Relaxed crystal structures

TiAsTe (Immm), relaxed in PBE:
{"group": "Immm", "cell": {"a": 3.594, "b": 5.319, "c": 12.857}, "sites": [["Ti", "4i", 0, 0, 0.3819], ["As", "4g", 0, 0.2502, 0], ["Te", "4j", 0.5, 0, 0.209]]}

Ti2NiCu (Pmmn), relaxed in PBE:
{"group": "Pmmn", "origin": 2, "cell": {"a": 4.285, "b": 5.632, "c": 4.639}, "sites": [["Ti", "4e", 0.25, -0.0033, 0.215], ["Ni", "2a", 0.25, 0.25, 0.6756], ["Cu", "2b", 0.25, 0.75, 0.6847]]}

ZrTi2Nb (Pmmn), relaxed in PBE:
{"group": "Pmmn", "origin": 2, "cell": {"a": 4.518, "b": 6.774, "c": 4.954}, "sites": [["Ti", "4e", 0.25, -0.0081, 0.1936], ["Nb", "2a", 0.25, 0.25, 0.7341], ["Zr", "2b", 0.25, 0.75, 0.6933]]}

ZrTi2Nb (Fm-3m), relaxed in PBE:
{"group": "Fm-3m", "cell": {"a": 6.679}, "sites": [["Nb", "4a", 0, 0, 0], ["Zr", "4b", 0.5, 0.5, 0.5], ["Ti", "8c", 0.25, 0.25, 0.25]]}

Ti3TaNb4 (Im-3m), relaxed in PBE:
{"group": "Im-3m", "cell": {"a": 6.566}, "sites": [["Ta", "2a", 0, 0, 0], ["Ti", "6b", 0, 0.5, 0.5], ["Nb", "8c", 0.25, 0.25, 0.25]]}

ZrTi2Nb6 (P-3m1), relaxed in PBE:
{"group": "P-3m1", "cell": {"a": 4.661, "c": 8.801}, "sites": [["Zr", "1a", 0, 0, 0], ["Ti", "2c", 0, 0, 0.3398], ["Nb", "2d", "1/3", "2/3", 0.1324], ["Nb", "2d", "1/3", "2/3", 0.4564], ["Nb", "2d", "1/3", "2/3", 0.7797]]}

ZrTi2Nb6 (I4/mmm), relaxed in PBE:
{"group": "I4/mmm", "cell": {"a": 3.329, "c": 29.985}, "sites": [["Zr", "2a", 0, 0, 0], ["Nb", "4e", 0, 0, 0.4375], ["Nb", "4e", 0, 0, 0.1154], ["Nb", "4e", 0, 0, 0.3306], ["Ti", "4e", 0, 0, 0.2222]]}

Ti4TaNb5 (P4/mmm), relaxed in PBE:
{"group": "P4/mmm", "cell": {"a": 3.3, "c": 16.323}, "sites": [["Ta", "1a", 0, 0, 0], ["Nb", "2h", 0.5, 0.5, 0.1011], ["Ti", "2g", 0, 0, 0.1978], ["Ti", "2h", 0.5, 0.5, 0.3021], ["Nb", "2g", 0, 0, 0.3996], ["Nb", "1d", 0.5, 0.5, 0.5]]}

Ti2TaNb3 (P4mm), relaxed in PBE:
{"group": "P4mm", "cell": {"a": 3.303, "c": 9.82}, "sites": [["Ti", "1a", 0, 0, 0], ["Ti", "1b", 0.5, 0.5, 0.1764], ["Nb", "1a", 0, 0, 0.3354], ["Ta", "1b", 0.5, 0.5, 0.5019], ["Nb", "1a", 0, 0, 0.6747], ["Nb", "1b", 0.5, 0.5, 0.8397]]}

Ti2Nb7V (P4mm), relaxed in PBE:
{"group": "P4mm", "cell": {"a": 3.267, "c": 16.392}, "sites": [["Ti", "1a", 0, 0, 0], ["Ti", "1b", 0.5, 0.5, 0.1064], ["Nb", "1a", 0, 0, 0.2053], ["Nb", "1b", 0.5, 0.5, 0.3051], ["Nb", "1a", 0, 0, 0.4079], ["V", "1b", 0.5, 0.5, 0.5024], ["Nb", "1a", 0, 0, 0.5955], ["Nb", "1b", 0.5, 0.5, 0.6984], ["Nb", "1a", 0, 0, 0.801], ["Nb", "1b", 0.5, 0.5, 0.9016]]}
